Relaxed structures from a DFT study of an O vacancy in amorphous In-Zn oxide (In:Zn = 1:1)

They can include metastable forms and reference structures, such as a clean host or a free molecule. Learned potentials proposed many of the starting structures, and made any amorphous part.

A periodic cell (In36O89Zn36, charge +2), relaxed in r2SCAN:
161
Lattice="12.7732 0 0 0 12.7732 0 0 0 12.7732" pbc="T T T"
O 10.9 9.452 0.038
O 5.172 8.841 0.229
O 2.005 0.336 0.348
O 4.358 3.092 0.397
Zn 9.832 6.914 0.388
Zn 1.847 9.381 0.405
Zn 3.475 11.841 0.402
O 8.908 5.165 0.458
Zn 6.558 11.867 0.489
O 7.209 0.96 0.579
O 0.87 7.761 0.603
In 0.187 11.996 0.629
O 11.95 4.143 0.938
O 6.079 5.746 1.049
O 8.242 8.012 1.002
Zn 0.072 2.452 1.071
O 3.16 5.803 1.127
In 9.215 9.926 1.085
Zn 9.207 1.027 1.321
Zn 5.7 1.939 1.303
Zn 12.033 8.663 1.449
O 3.108 10.292 1.534
O 4.491 0.427 1.728
O 9.297 11.959 1.71
O 12.205 0.766 1.765
O 0.379 10.296 1.792
O 1.762 3.221 1.85
O 11.013 7.059 1.933
O 9.316 2.847 1.998
Zn 4.772 4.633 1.95
Zn 7.908 4.289 2.147
Zn 1.952 6.969 2.089
In 2.688 1.361 2.173
Zn 6.954 7.089 2.222
In 4.965 9.599 2.239
Zn 12.006 5.38 2.41
O 6.501 11.147 2.418
O 6.226 3.278 2.654
O 5.46 7.864 3.188
O 0.893 5.85 3.322
O 8.071 5.898 3.347
O 9.422 9.457 3.302
Zn 5.123 12.343 3.333
In 1.961 10.482 3.363
In 8.44 11.369 3.481
O 1.824 0.013 3.589
O 2.246 8.28 3.573
In 12.459 0.122 3.826
In 2.11 4.182 3.791
O 4.103 4.95 3.825
In 9.895 7.053 3.754
In 10.235 3.037 3.859
O 4.051 10.776 3.864
O 10.858 5.008 4.038
O 3.235 2.346 4.057
O 10.584 12.043 4.3
O 11.975 2.063 4.379
O 11.645 8.085 4.437
In 5.253 2.941 4.498
In 4.111 7.039 4.567
O 0.259 10.881 4.672
O 5.184 0.777 4.825
In 11.034 10.017 4.753
In 0.764 7.399 4.955
O 8.965 2.058 5.132
Zn 7.466 5.702 5.207
O 8.114 11.819 5.416
In 2.756 0.865 5.567
Zn 9.709 0.352 5.662
O 1.338 3.844 5.658
Zn 4.243 10.571 5.731
O 9.248 6.511 5.807
O 6.506 3.927 5.92
O 5.808 6.461 5.855
O 2.526 6.592 5.916
Zn 6.376 12.543 5.929
Zn 10.885 5.369 6.066
O 4.202 8.676 6.092
In 12.597 2.636 6.323
O 2.769 11.666 6.438
O 0.769 0.819 6.548
Zn 0.897 10.935 6.523
Zn 7.957 2.777 6.58
O 12.505 6.315 6.641
O 10.051 9.743 6.646
O 5.949 10.729 6.576
O 0.942 8.919 6.691
Zn 5.898 8.18 6.814
Zn 8.063 10.317 6.779
O 10.963 3.676 6.995
O 3.671 1.978 7.121
O 6.919 1.144 7.177
In 1.507 5.219 7.21
Zn 9.411 7.827 7.242
In 5.219 5.112 7.389
O 10.266 0.096 7.488
In 2.822 8.36 7.571
O 7.587 8.48 7.591
Zn 10.739 11.013 8.006
In 12.555 7.899 8.115
O 3.318 4.699 8.209
O 12.701 11.191 8.217
Zn 0.179 0.444 8.403
In 8.471 0.519 8.427
In 5.314 1.683 8.354
O 0.844 3.464 8.426
Zn 3.017 11.877 8.361
O 8.641 2.68 8.536
Zn 5.809 10.83 8.495
O 7.769 11.318 8.472
Zn 2.675 2.795 8.577
O 5.01 6.968 8.55
Zn 10.531 2.973 8.737
O 1.657 6.93 8.668
O 10.634 7.588 8.765
O 5.795 3.731 8.875
O 4.774 12.429 8.855
O 2.917 9.939 9.021
O 8.301 5.889 9.275
Zn 7.647 4.128 9.415
In 6.994 7.592 9.495
O 11.772 1.593 9.553
O 1.731 12.722 9.601
In 3.305 6.165 9.797
O 10.318 10.829 9.943
Zn 10.087 6.01 9.968
O 5.974 9.589 9.968
In 0.965 10.716 10.091
O 0.02 8.755 10.202
O 3.517 2.029 10.261
O 6.135 1.455 10.413
In 0.063 3.571 10.359
In 8.162 10.684 10.395
O 8.726 0.117 10.481
O 10.802 4.162 10.464
Zn 4.711 0.19 10.723
O 8.546 8.613 10.671
In 10.667 8.885 10.743
In 10.807 0.158 10.795
In 4.137 9.645 11.013
In 5.109 3.276 11.079
O 1.257 5.239 11.099
Zn 1.97 1.048 11.209
O 3.188 7.72 11.24
O 4.029 5.013 11.348
O 7.249 3.706 11.383
O 6.372 6.914 11.379
O 12.466 11.948 11.448
In 7.882 1.698 11.531
O 11.029 6.865 11.531
In 0.445 7.075 11.461
O 2.287 10.52 11.718
O 1.014 2.618 11.948
O 4.961 11.605 11.986
Zn 7.282 5.465 12.234
O 9.954 1.693 12.254
Zn 7.058 8.615 12.277
O 7.736 10.565 12.439
In 10.264 3.741 12.64
In 4.58 6.798 12.614
In 2.444 4.155 12.694

A periodic cell (In36O89Zn36, charge +2), relaxed in HSE06:
161
Lattice="12.7732 0 0 0 12.7732 0 0 0 12.7732" pbc="T T T"
O 10.87 9.423 0.041
O 2.015 0.347 0.345
O 4.372 3.117 0.349
O 5.162 8.831 0.251
O 8.918 5.153 0.447
Zn 9.817 6.923 0.404
Zn 1.839 9.403 0.413
Zn 3.481 11.852 0.423
Zn 6.57 11.856 0.502
O 7.185 0.967 0.562
O 0.872 7.772 0.59
In 0.213 12.014 0.616
O 11.926 4.118 0.949
O 6.077 5.756 1.047
O 8.232 8.03 1.009
Zn 0.104 2.464 1.055
O 3.166 5.814 1.095
In 9.207 9.934 1.083
Zn 9.159 1.039 1.323
Zn 5.672 1.951 1.286
Zn 12.03 8.663 1.434
O 3.104 10.303 1.546
O 4.464 0.454 1.749
O 9.239 11.962 1.715
O 12.247 0.766 1.76
O 0.379 10.316 1.771
O 1.794 3.22 1.852
Zn 4.767 4.649 1.944
O 11.009 7.052 1.944
O 9.297 2.839 2.041
Zn 1.946 6.957 2.079
In 2.661 1.352 2.204
Zn 7.91 4.288 2.157
Zn 6.941 7.098 2.224
In 4.945 9.589 2.249
Zn 11.996 5.365 2.411
O 6.474 11.13 2.423
O 6.203 3.283 2.649
O 5.433 7.863 3.2
O 0.892 5.836 3.31
O 8.075 5.913 3.344
O 9.421 9.473 3.29
Zn 5.094 12.331 3.334
In 1.945 10.475 3.361
In 8.417 11.347 3.478
O 1.808 0.011 3.605
O 2.205 8.29 3.558
In 12.447 0.111 3.804
In 2.114 4.183 3.792
O 4.086 4.952 3.817
In 9.908 7.024 3.762
In 10.241 3.017 3.872
O 4.027 10.761 3.874
O 10.851 4.985 4.046
O 3.225 2.338 4.085
O 10.589 12.034 4.288
O 11.972 2.039 4.388
O 11.628 8.084 4.446
In 5.25 2.922 4.481
In 4.11 7.029 4.582
In 11.019 10.015 4.747
O 0.247 10.878 4.663
O 5.212 0.781 4.81
In 0.745 7.395 4.934
O 8.984 2.056 5.152
Zn 7.468 5.713 5.199
O 8.109 11.807 5.399
In 2.746 0.867 5.589
Zn 9.706 0.332 5.655
O 1.334 3.864 5.651
Zn 4.248 10.558 5.737
O 5.796 6.436 5.848
O 9.257 6.507 5.804
O 6.498 3.909 5.899
O 2.498 6.611 5.876
Zn 6.386 12.551 5.935
Zn 10.896 5.362 6.075
O 4.196 8.661 6.133
In 12.612 2.644 6.304
O 2.763 11.669 6.441
Zn 0.88 10.95 6.518
O 0.788 0.854 6.581
Zn 7.944 2.756 6.581
O 12.518 6.315 6.645
O 10.047 9.753 6.636
O 5.943 10.746 6.585
O 0.892 8.925 6.688
Zn 8.044 10.316 6.786
Zn 5.876 8.116 6.874
O 11 3.67 7.002
O 3.68 1.965 7.129
O 6.92 1.135 7.203
In 1.526 5.236 7.195
Zn 9.413 7.845 7.231
In 5.254 5.078 7.378
O 10.245 0.088 7.489
In 2.757 8.423 7.544
O 7.585 8.476 7.597
Zn 10.741 11.017 8.01
In 12.561 7.874 8.123
O 3.345 4.734 8.168
O 12.705 11.201 8.227
Zn 0.194 0.448 8.427
In 8.474 0.516 8.436
In 5.308 1.664 8.362
O 0.868 3.507 8.446
Zn 3.01 11.885 8.37
O 8.656 2.67 8.537
Zn 5.818 10.827 8.505
O 7.773 11.32 8.49
Zn 2.695 2.83 8.566
O 1.696 6.947 8.644
O 5.121 6.91 8.557
Zn 10.548 2.961 8.735
O 10.647 7.584 8.756
O 5.804 3.705 8.858
O 4.771 12.422 8.863
O 2.892 9.949 9.012
O 8.31 5.874 9.296
Zn 7.654 4.111 9.418
In 7.032 7.582 9.511
O 11.777 1.589 9.57
O 1.729 12.713 9.628
In 3.377 6.208 9.747
O 10.318 10.823 9.95
Zn 10.097 6.008 9.965
O 5.966 9.582 9.978
In 0.963 10.712 10.095
O 3.533 2.038 10.241
O 0.018 8.741 10.203
O 6.142 1.457 10.407
In 0.083 3.601 10.361
In 8.181 10.682 10.394
O 8.743 0.127 10.482
O 10.828 4.161 10.472
Zn 4.754 0.171 10.725
O 8.558 8.623 10.662
In 10.668 8.886 10.74
In 10.81 0.166 10.799
In 4.146 9.65 11.024
In 5.107 3.284 11.052
O 1.225 5.258 11.138
Zn 1.998 1.076 11.205
O 3.261 7.724 11.196
O 4.022 5.02 11.299
O 7.237 3.695 11.379
O 6.395 6.922 11.391
In 7.875 1.696 11.526
O 11.017 6.875 11.532
In 0.405 7.069 11.479
O 12.435 11.923 11.462
O 2.291 10.505 11.705
O 1.039 2.644 11.936
O 4.958 11.602 12.006
Zn 7.279 5.452 12.239
O 9.928 1.71 12.258
Zn 7.048 8.627 12.283
O 7.745 10.568 12.426
In 10.268 3.743 12.625
In 4.593 6.796 12.59
In 2.467 4.17 12.672

A periodic cell (In36O89Zn36, charge +2), relaxed in r2SCAN:
161
Lattice="12.7732 0 0 0 12.7732 0 0 0 12.7732" pbc="T T T"
O 10.998 9.637 0.085
O 8.982 5.193 0.171
O 5.122 8.756 0.231
O 7.096 0.836 0.321
Zn 3.441 11.87 0.302
O 1.904 0.31 0.357
O 4.199 3.001 0.418
Zn 9.904 6.873 0.377
Zn 1.864 9.449 0.532
Zn 6.597 11.737 0.464
O 0.944 7.795 0.613
In 0.065 11.939 0.633
O 8.324 7.984 1.034
Zn 5.615 1.781 1.117
Zn 12.762 2.384 1.143
O 3.139 5.735 1.071
In 9.242 9.916 1.113
Zn 8.947 0.951 1.188
O 6.142 5.606 1.153
Zn 7.468 4.075 1.348
Zn 12.071 8.64 1.433
O 11.536 3.811 1.592
O 3.151 10.394 1.591
O 4.391 0.359 1.727
O 8.976 2.818 1.759
O 1.675 3.186 1.835
Zn 4.663 4.502 1.838
O 0.393 10.295 1.85
O 9.164 11.94 1.774
O 12.147 0.679 1.86
O 11.074 7.039 1.925
In 2.594 1.308 2.148
Zn 1.996 6.952 2.055
In 4.946 9.538 2.229
Zn 7.064 6.946 2.269
O 6.446 11.086 2.379
O 6.043 3.081 2.534
Zn 12.022 5.424 2.555
O 5.47 7.795 3.114
O 9.476 9.464 3.335
Zn 5.069 12.241 3.286
O 0.946 5.915 3.363
In 1.943 10.523 3.386
In 10.103 3.181 3.5
O 2.319 8.303 3.538
O 8.194 6.121 3.562
In 8.402 11.318 3.577
O 1.749 12.754 3.618
In 1.997 4.132 3.713
O 4.001 4.837 3.744
In 9.988 7.176 3.77
In 12.357 0.12 3.896
O 4.053 10.66 3.961
O 3.041 2.269 4.072
O 10.883 4.994 4.157
In 5.052 2.817 4.303
O 11.815 8.198 4.319
In 4.191 6.842 4.396
O 10.37 12.046 4.442
O 11.542 1.937 4.61
O 0.205 10.954 4.739
O 5.054 0.622 4.84
O 8.755 2.147 4.819
In 11.044 10.042 4.776
In 0.884 7.512 4.971
Zn 7.811 5.936 5.438
O 7.419 11.203 5.369
In 2.619 0.877 5.598
Zn 9.988 0.862 5.603
O 1.282 3.924 5.628
O 5.82 6.408 5.717
Zn 6.586 0.056 5.771
Zn 4.21 10.721 5.777
O 9.583 6.776 5.873
O 2.815 6.92 6.002
Zn 7.673 3.007 6.1
Zn 10.949 5.384 6.135
O 5.564 3.205 6.211
In 12.522 2.768 6.392
O 0.659 0.907 6.525
O 2.739 11.715 6.501
O 12.663 6.375 6.608
Zn 0.895 10.975 6.573
O 1.069 8.989 6.743
O 10.182 9.787 6.715
Zn 6.015 7.92 6.842
Zn 8.252 10.224 6.824
O 7.659 4.714 6.968
O 4.828 9.431 6.986
O 7.154 1.273 7.098
O 10.864 3.717 7.164
In 1.665 5.307 7.157
In 5.408 5.012 7.322
O 10.19 0.148 7.379
Zn 9.615 7.905 7.391
O 3.4 1.562 7.508
O 7.704 8.411 7.612
In 2.967 8.535 7.659
Zn 10.842 11.141 7.994
In 5.393 1.842 8.099
O 3.419 4.68 8.119
In 12.7 7.894 8.16
O 12.768 11.304 8.257
Zn 0.239 0.531 8.436
In 8.464 0.45 8.443
O 0.817 3.582 8.366
Zn 5.704 10.555 8.404
O 7.627 11.236 8.355
Zn 3.108 12.352 8.356
O 5.214 6.884 8.523
O 5.019 12.362 8.581
Zn 2.641 2.888 8.705
O 1.838 6.975 8.662
Zn 10.476 2.97 8.9
Zn 7.82 4.165 8.866
O 10.798 7.512 8.857
O 5.853 3.75 9.017
O 3.003 10.051 9.143
O 8.661 2.453 9.323
In 7.097 7.574 9.544
O 11.77 1.57 9.554
O 1.784 0.067 9.677
In 3.506 6.116 9.729
O 8.354 5.763 9.8
O 10.332 10.825 9.881
O 6.031 9.525 10.018
In 1.098 10.805 10.096
Zn 10.262 6.027 10.175
O 0.154 8.837 10.165
O 5.973 1.459 10.266
In 0.093 3.599 10.326
In 8.156 10.585 10.331
Zn 5.211 12.548 10.492
O 8.617 12.711 10.488
O 3.05 2.582 10.585
O 10.87 4.158 10.608
O 8.692 8.571 10.624
In 10.762 0.126 10.788
In 10.813 8.938 10.8
In 5.066 3.222 11.087
O 1.297 5.223 11.075
In 4.136 9.562 11.069
O 3.148 7.638 11.211
Zn 1.872 1.145 11.318
In 7.873 1.758 11.29
O 4.158 5.058 11.354
O 6.409 6.933 11.424
In 0.811 7.196 11.391
O 12.47 11.961 11.426
Zn 7.541 5.393 11.642
O 11.255 6.985 11.611
O 2.31 10.507 11.793
O 7.004 3.533 12.014
O 4.976 11.485 11.96
O 0.701 2.644 12.073
O 9.914 1.581 12.206
Zn 7.083 8.549 12.363
O 7.766 10.44 12.417
In 2.435 4.051 12.53
In 10.263 3.607 12.717
In 4.664 6.691 12.655

A periodic cell (In36O89Zn36, charge +2), relaxed in HSE06:
161
Lattice="12.7732 0 0 0 12.7732 0 0 0 12.7732" pbc="T T T"
O 10.95 9.588 0.073
O 8.995 5.191 0.176
O 5.096 8.742 0.245
O 7.082 0.839 0.312
Zn 3.45 11.868 0.316
O 1.926 0.325 0.351
O 4.225 3.034 0.375
Zn 9.902 6.886 0.388
Zn 1.856 9.465 0.536
Zn 6.601 11.731 0.471
O 0.947 7.803 0.596
In 0.109 11.975 0.621
O 3.143 5.74 1.049
O 8.305 8.001 1.031
Zn 5.594 1.785 1.11
Zn 0.02 2.414 1.129
In 9.225 9.916 1.1
Zn 8.925 0.956 1.183
O 6.146 5.609 1.152
Zn 7.469 4.067 1.347
Zn 12.067 8.641 1.398
O 11.55 3.816 1.553
O 3.143 10.4 1.599
O 4.372 0.378 1.744
O 12.182 0.692 1.845
O 8.986 2.818 1.787
Zn 4.666 4.504 1.83
O 0.381 10.324 1.82
O 9.111 11.93 1.768
O 1.71 3.161 1.859
O 11.069 7.047 1.943
Zn 1.977 6.938 2.046
In 2.571 1.28 2.184
In 4.917 9.522 2.237
Zn 7.05 6.957 2.274
O 6.421 11.053 2.376
O 6.027 3.076 2.537
Zn 12.002 5.417 2.556
O 5.421 7.781 3.12
O 9.481 9.468 3.327
Zn 5.05 12.217 3.281
O 0.944 5.891 3.358
In 1.915 10.515 3.377
In 10.099 3.157 3.525
O 2.227 8.335 3.508
O 8.187 6.177 3.584
In 8.396 11.289 3.568
O 1.725 12.742 3.628
In 1.997 4.119 3.721
O 3.989 4.818 3.74
In 9.987 7.183 3.78
In 12.337 0.107 3.862
O 4.024 10.645 3.962
O 3.031 2.248 4.108
O 10.867 4.966 4.153
In 5.041 2.785 4.296
In 4.215 6.792 4.421
O 11.789 8.193 4.362
O 10.371 12.037 4.412
O 11.553 1.916 4.61
O 0.182 10.958 4.734
O 5.09 0.617 4.814
O 8.763 2.134 4.836
In 11.032 10.042 4.778
In 0.872 7.509 4.953
O 7.442 11.22 5.362
Zn 7.819 5.958 5.46
Zn 9.996 0.833 5.599
In 2.595 0.885 5.631
O 1.281 3.929 5.631
Zn 6.622 0.083 5.748
O 5.821 6.406 5.742
Zn 4.187 10.722 5.775
O 9.6 6.769 5.882
O 2.806 6.939 5.966
Zn 7.666 2.991 6.109
Zn 10.961 5.381 6.134
O 5.577 3.197 6.185
In 12.529 2.773 6.386
O 2.726 11.726 6.502
O 0.67 0.939 6.566
O 12.689 6.372 6.604
Zn 0.878 10.979 6.568
O 1.049 8.99 6.744
O 10.174 9.803 6.71
Zn 8.242 10.232 6.834
Zn 5.989 7.915 6.885
O 7.662 4.702 6.968
O 4.796 9.431 6.994
O 7.147 1.262 7.122
In 1.682 5.315 7.144
O 10.896 3.712 7.173
In 5.433 4.985 7.317
O 10.167 0.136 7.382
Zn 9.617 7.922 7.385
O 3.418 1.567 7.513
O 7.698 8.412 7.614
In 2.929 8.575 7.647
Zn 10.843 11.142 8.005
In 5.396 1.821 8.112
O 3.437 4.709 8.093
In 12.711 7.875 8.158
O 12.771 11.307 8.264
O 0.834 3.61 8.388
Zn 5.696 10.547 8.428
O 7.623 11.238 8.377
Zn 3.104 12.334 8.367
In 8.465 0.449 8.453
Zn 0.246 0.531 8.465
O 5.273 6.845 8.537
O 1.869 6.988 8.636
O 5.01 12.354 8.604
Zn 2.659 2.915 8.692
O 10.818 7.505 8.838
Zn 10.496 2.954 8.912
Zn 7.824 4.163 8.869
O 5.854 3.725 9
O 2.982 10.06 9.141
O 8.671 2.449 9.323
O 11.768 1.554 9.576
In 7.115 7.571 9.556
O 1.788 0.056 9.697
In 3.547 6.146 9.698
O 8.359 5.76 9.807
O 10.337 10.818 9.891
O 6.01 9.507 10.03
In 1.089 10.804 10.102
Zn 10.27 6.023 10.175
O 0.159 8.825 10.158
O 5.984 1.463 10.272
In 0.112 3.637 10.335
In 8.178 10.584 10.328
Zn 5.218 12.559 10.509
O 8.635 12.714 10.488
O 3.091 2.589 10.562
O 10.892 4.154 10.614
O 8.701 8.58 10.593
In 10.762 0.129 10.8
In 10.815 8.928 10.789
In 5.086 3.239 11.072
O 1.292 5.245 11.096
In 4.126 9.562 11.072
O 3.165 7.641 11.186
Zn 1.912 1.173 11.308
In 7.874 1.755 11.286
O 4.167 5.074 11.317
O 6.418 6.941 11.43
In 0.816 7.206 11.389
O 12.442 11.934 11.441
O 11.255 6.99 11.603
Zn 7.553 5.401 11.653
O 2.306 10.499 11.784
O 7.019 3.531 11.997
O 4.97 11.481 11.965
O 0.751 2.675 12.059
O 9.902 1.593 12.208
Zn 7.055 8.566 12.368
O 7.764 10.443 12.397
In 2.467 4.069 12.505
In 4.669 6.686 12.639
In 10.258 3.607 12.719

A periodic cell (In36O89Zn36, charge +2), relaxed in r2SCAN:
161
Lattice="12.7732 0 0 0 12.7732 0 0 0 12.7732" pbc="T T T"
O 10.971 9.603 0.084
O 7.099 0.841 0.325
O 8.938 5.196 0.286
Zn 9.884 6.88 0.349
O 5.092 8.751 0.251
Zn 3.455 11.881 0.302
O 1.915 0.307 0.356
O 4.201 3.015 0.447
Zn 1.855 9.449 0.535
Zn 6.578 11.753 0.466
O 0.93 7.794 0.606
In 0.08 11.94 0.629
O 8.305 7.995 1.044
Zn 5.685 1.869 1.126
Zn 12.759 2.373 1.124
O 3.125 5.735 1.067
In 9.225 9.926 1.107
Zn 8.924 0.961 1.208
O 6.14 5.65 1.166
Zn 12.056 8.631 1.433
O 11.541 3.8 1.571
O 3.138 10.411 1.589
O 4.432 0.402 1.714
O 8.987 2.821 1.832
O 1.665 3.179 1.833
Zn 4.685 4.509 1.824
O 0.38 10.29 1.848
O 9.15 11.938 1.789
O 12.14 0.67 1.853
Zn 7.643 4.352 1.852
O 11.057 7.017 1.904
Zn 1.985 6.947 2.046
In 2.618 1.319 2.136
In 4.927 9.549 2.237
Zn 7.027 7.037 2.266
O 6.436 11.086 2.379
Zn 12.028 5.406 2.525
O 6.098 3.143 2.584
O 5.504 7.854 3.194
O 9.443 9.42 3.335
Zn 5.06 12.255 3.274
O 0.936 5.908 3.353
O 8.15 5.893 3.418
In 1.936 10.523 3.386
In 10.162 3.127 3.535
O 2.323 8.294 3.532
In 8.384 11.291 3.583
O 1.749 12.752 3.607
In 1.991 4.126 3.709
O 3.991 4.843 3.732
In 9.957 7.109 3.717
In 12.354 0.089 3.88
O 4.043 10.673 3.959
O 3.039 2.267 4.073
O 10.884 4.986 4.139
In 5.045 2.816 4.306
O 11.79 8.158 4.298
In 4.179 6.84 4.395
O 10.366 12.009 4.438
O 11.568 1.899 4.63
O 0.195 10.929 4.729
O 5.041 0.616 4.841
In 11.028 10.001 4.764
O 8.784 2.127 4.851
In 0.867 7.5 4.958
Zn 7.767 5.839 5.367
O 7.408 11.169 5.378
Zn 9.991 0.814 5.615
In 2.616 0.857 5.59
O 1.268 3.918 5.624
O 5.824 6.377 5.697
Zn 6.561 0.017 5.771
O 9.502 6.742 5.785
Zn 4.206 10.693 5.777
O 2.798 6.913 5.997
Zn 7.686 2.973 6.13
Zn 10.931 5.373 6.111
O 5.566 3.183 6.212
In 12.531 2.749 6.418
O 0.664 0.887 6.541
O 2.726 11.689 6.489
O 12.637 6.362 6.593
Zn 0.877 10.963 6.568
O 1.038 8.972 6.733
O 10.175 9.741 6.708
Zn 6.013 7.882 6.845
Zn 8.247 10.193 6.834
O 7.662 4.692 6.975
O 4.812 9.39 6.977
O 7.144 1.234 7.089
O 10.865 3.715 7.158
In 1.645 5.297 7.155
In 5.405 4.985 7.317
Zn 9.585 7.847 7.342
O 10.185 0.102 7.386
O 3.386 1.544 7.505
O 7.695 8.379 7.621
In 2.936 8.524 7.647
Zn 10.829 11.096 7.997
In 5.383 1.808 8.087
O 3.404 4.67 8.107
In 12.668 7.873 8.152
O 12.754 11.282 8.256
Zn 3.087 12.332 8.345
In 8.456 0.424 8.44
Zn 0.219 0.51 8.445
O 0.805 3.572 8.377
Zn 5.694 10.512 8.398
O 7.615 11.209 8.36
O 5.222 6.849 8.52
O 4.998 12.316 8.55
Zn 2.633 2.878 8.702
O 1.817 6.959 8.657
O 10.761 7.465 8.821
Zn 10.457 2.968 8.894
Zn 7.784 4.152 8.909
O 5.826 3.718 8.995
O 2.978 10.029 9.137
O 8.651 2.428 9.294
O 11.752 1.561 9.554
In 7.097 7.532 9.562
O 1.772 0.045 9.676
In 3.501 6.105 9.715
O 8.32 5.733 9.858
O 10.319 10.801 9.883
O 6.013 9.497 10.022
In 1.079 10.785 10.093
O 5.963 1.415 10.23
Zn 10.226 6 10.171
O 0.127 8.813 10.155
In 0.061 3.588 10.339
In 8.143 10.568 10.334
Zn 5.198 12.513 10.464
O 8.616 12.695 10.49
O 3.056 2.562 10.58
O 10.835 4.138 10.628
O 8.674 8.556 10.642
In 10.747 0.123 10.799
In 10.792 8.918 10.795
In 5.059 3.204 11.059
O 1.271 5.208 11.085
In 4.116 9.552 11.063
O 3.131 7.627 11.199
Zn 1.876 1.132 11.307
In 7.858 1.745 11.275
O 4.139 5.046 11.346
O 6.388 6.935 11.446
In 0.802 7.184 11.385
O 12.452 11.944 11.428
O 11.227 6.966 11.598
Zn 7.465 5.369 11.781
O 2.293 10.498 11.789
O 6.975 3.51 11.893
O 4.967 11.471 11.95
O 0.712 2.622 12.063
O 9.891 1.575 12.226
Zn 7.052 8.558 12.364
O 7.742 10.443 12.419
In 2.434 4.043 12.528
In 4.635 6.688 12.648
In 10.192 3.601 12.753

A periodic cell (In36O89Zn36, charge +2), relaxed in HSE06:
161
Lattice="12.7732 0 0 0 12.7732 0 0 0 12.7732" pbc="T T T"
O 10.926 9.561 0.076
O 7.088 0.85 0.32
O 8.95 5.194 0.29
O 5.067 8.737 0.263
Zn 3.464 11.881 0.318
O 1.934 0.318 0.351
O 4.233 3.05 0.399
Zn 9.881 6.893 0.361
Zn 1.847 9.463 0.539
Zn 6.586 11.752 0.472
O 0.932 7.801 0.59
In 0.12 11.971 0.617
O 3.131 5.74 1.045
O 8.283 8.014 1.042
Zn 5.663 1.872 1.126
Zn 0.017 2.4 1.109
In 9.207 9.928 1.095
Zn 8.904 0.974 1.207
O 6.144 5.651 1.166
Zn 12.052 8.632 1.397
O 11.564 3.814 1.517
O 3.131 10.415 1.597
O 4.409 0.423 1.735
O 12.176 0.681 1.842
Zn 4.69 4.511 1.816
O 0.37 10.315 1.82
O 9.098 11.931 1.784
O 9.005 2.828 1.868
O 1.701 3.154 1.856
Zn 7.649 4.356 1.865
O 11.051 7.026 1.922
Zn 1.967 6.932 2.038
In 2.588 1.286 2.176
In 4.901 9.535 2.242
Zn 7.014 7.044 2.27
O 6.411 11.056 2.375
Zn 12.01 5.398 2.521
O 6.084 3.139 2.592
O 5.457 7.838 3.193
O 0.934 5.885 3.348
O 9.444 9.422 3.33
Zn 5.04 12.23 3.27
O 8.15 5.927 3.432
In 1.911 10.511 3.377
O 2.238 8.32 3.506
In 10.152 3.106 3.576
In 8.38 11.263 3.574
O 1.726 12.738 3.62
In 1.992 4.114 3.716
O 3.978 4.828 3.727
In 9.959 7.106 3.729
In 12.335 0.074 3.85
O 4.016 10.655 3.959
O 3.028 2.247 4.109
O 10.873 4.959 4.136
In 5.034 2.785 4.301
O 11.765 8.149 4.342
In 4.199 6.796 4.416
O 10.367 11.999 4.41
O 11.577 1.877 4.632
O 0.173 10.929 4.723
O 5.072 0.61 4.817
In 11.016 9.998 4.766
O 8.788 2.111 4.877
In 0.856 7.495 4.941
Zn 7.774 5.858 5.387
O 7.43 11.188 5.369
Zn 10 0.783 5.614
In 2.595 0.865 5.623
O 1.268 3.924 5.625
Zn 6.595 0.045 5.75
O 5.824 6.377 5.717
O 9.516 6.737 5.791
Zn 4.181 10.693 5.775
O 2.791 6.931 5.963
Zn 7.676 2.956 6.147
Zn 10.945 5.372 6.112
O 5.577 3.175 6.187
In 12.54 2.755 6.414
O 2.712 11.699 6.489
O 0.674 0.919 6.579
O 12.662 6.359 6.59
Zn 0.861 10.962 6.563
O 1.021 8.969 6.735
O 10.165 9.758 6.702
Zn 8.236 10.204 6.844
Zn 5.99 7.878 6.883
O 7.661 4.682 6.976
O 4.782 9.389 6.985
O 7.134 1.222 7.116
In 1.662 5.305 7.142
O 10.895 3.71 7.163
In 5.427 4.96 7.309
Zn 9.585 7.866 7.336
O 10.161 0.088 7.391
O 3.402 1.548 7.509
O 7.689 8.384 7.623
In 2.904 8.557 7.637
Zn 10.83 11.096 8.01
In 5.383 1.787 8.101
O 3.421 4.698 8.081
In 12.681 7.855 8.15
O 12.757 11.283 8.262
O 0.82 3.598 8.397
Zn 5.686 10.505 8.421
O 7.612 11.212 8.383
Zn 3.082 12.312 8.355
In 8.455 0.425 8.452
Zn 0.227 0.508 8.471
O 5.273 6.814 8.531
O 1.845 6.97 8.633
O 4.987 12.306 8.573
Zn 2.65 2.904 8.69
O 10.781 7.46 8.8
Zn 10.476 2.954 8.903
Zn 7.784 4.149 8.918
O 5.824 3.695 8.977
O 2.956 10.035 9.135
O 8.662 2.424 9.29
O 11.751 1.547 9.574
In 7.112 7.53 9.572
O 1.774 0.033 9.694
In 3.539 6.131 9.686
O 8.325 5.736 9.858
O 10.324 10.791 9.893
O 5.991 9.48 10.035
O 0.131 8.8 10.149
In 1.069 10.783 10.099
O 5.974 1.415 10.234
Zn 10.234 6 10.167
In 0.08 3.624 10.348
In 8.168 10.57 10.331
Zn 5.202 12.521 10.48
O 8.638 12.7 10.491
O 3.094 2.568 10.557
O 10.858 4.136 10.627
O 8.681 8.566 10.614
In 10.749 0.133 10.812
In 10.793 8.908 10.787
In 5.078 3.221 11.044
O 1.266 5.228 11.108
In 4.105 9.553 11.066
O 3.146 7.63 11.174
Zn 1.912 1.156 11.297
In 7.859 1.743 11.269
O 4.146 5.061 11.31
In 0.814 7.194 11.383
O 12.424 11.923 11.443
O 6.396 6.941 11.451
O 11.222 6.973 11.591
O 6.993 3.515 11.849
Zn 7.479 5.376 11.786
O 2.287 10.488 11.779
O 0.76 2.65 12.048
O 4.96 11.468 11.956
O 9.878 1.593 12.229
Zn 7.025 8.576 12.366
O 7.741 10.449 12.399
In 2.466 4.057 12.505
In 4.641 6.682 12.631
In 10.192 3.607 12.754
